Relaxed point defects in BeSiP2 (I-42d)

Each is one defect in a periodic cell, named by the atoms that it adds and removes. Nearby atoms may have rearranged, and its site needn't be the most stable one. Unless it was free, the lattice is the bulk crystal's, which may come from another functional.

One interstitial H atom (Be10HP20Si10), relaxed in r2SCAN+rVV10 with the lattice free:
41
Lattice="7.6857 -2.5705 -5.0942 2.5417 7.6874 -5.1125 2.5431 7.6698 5.0868" pbc="T T T"
Be 10.197 7.676 -7.674
Si 7.663 5.088 -7.637
P 8.918 1.339 -6.388
P 6.365 3.752 -6.381
P 8.899 6.492 -6.393
Be 7.638 2.538 -5.111
Si 5.081 5.107 -5.123
Si 10.129 5.178 -5.071
Be 7.617 7.681 -5.121
Si 10.218 10.189 -5.12
P 3.702 8.987 -3.887
P 6.441 1.253 -3.839
P 3.744 3.818 -3.843
P 8.84 3.811 -3.834
P 6.433 6.382 -3.848
P 8.843 8.933 -3.846
P 11.556 11.496 -3.849
Si 5.104 7.753 -2.664
Si 5.082 2.523 -2.571
Be 2.5 5.052 -2.6
Be 7.644 5.107 -2.565
Si 10.195 7.651 -2.573
Be 7.642 10.2 -2.558
P 3.637 6.505 -1.457
P 3.802 1.191 -1.294
P 6.408 3.841 -1.305
P 8.928 6.294 -1.299
P 6.36 8.998 -1.284
P 3.807 11.426 -1.307
P 6.346 14.133 -1.302
H 4.666 6.133 -0.52
Si 2.517 2.552 -0.051
Be 10.203 5.083 -0.026
Si 7.647 7.632 -0.031
Be 5.079 10.217 -0.031
Be 5.325 4.804 0.224
P 3.845 3.778 1.293
P 6.317 6.359 1.293
P 3.881 8.949 1.259
Si 2.52 5.114 2.541
Be 5.069 7.645 2.53
